Relaxed point defects in NiSb2Lu2 (I-42d)

Each is one defect in a periodic cell, named by the atoms that it adds and removes. Nearby atoms may have rearranged, and its site needn't be the most stable one. Unless it was free, the lattice is the bulk crystal's, which may come from another functional.

One interstitial H atom (HLu16Ni8Sb16), relaxed in r2SCAN+rVV10 with the lattice free:
41
Lattice="6.0985 6.1277 0 -6.1411 0.0427 -12.2427 -24.5644 0.1707 -24.4855" pbc="T T T"
Sb -26.142 1.857 -32.143
Sb -23.007 4.585 -32.097
Ni -21.516 3.235 -30.556
Sb -22.932 1.692 -29.064
Sb -20.101 4.779 -29.064
Sb -19.967 1.566 -26.017
Lu -23.039 1.865 -26.029
Lu -19.994 4.606 -26.029
Sb -16.925 4.854 -26.004
Sb -17.002 1.672 -22.96
Sb -13.749 4.713 -22.96
Lu -20.134 1.655 -22.947
Lu -16.781 4.788 -22.916
Ni -18.424 3.177 -21.43
Ni -12.327 3.208 -21.43
Lu -16.91 1.456 -19.883
Sb -13.885 1.843 -19.854
Sb -10.75 4.571 -19.9
Lu -13.841 4.929 -19.883
Lu -13.656 1.624 -16.84
Sb -10.645 1.615 -16.848
Lu -10.934 4.691 -16.849
Sb -7.823 4.685 -16.848
Ni -9.212 0.077 -15.307
Ni -9.257 6.223 -15.307
Sb -7.685 1.489 -13.761
Lu -10.756 1.781 -13.782
Lu -7.713 4.519 -13.782
Sb -4.643 4.777 -13.774
Ni -12.284 0.086 -12.249
Lu -7.829 1.554 -10.673
Sb -4.736 1.62 -10.733
Sb -1.45 4.595 -10.733
Lu -4.475 4.687 -10.704
H -6.142 0.043 -8.585
Lu -4.737 1.307 -7.701
Lu -1.449 4.908 -7.701
Ni -3.093 3.107 -6.135
Lu -1.393 1.566 -4.606
Lu 1.329 4.633 -4.598
Ni -0.001 0.001 -0.006
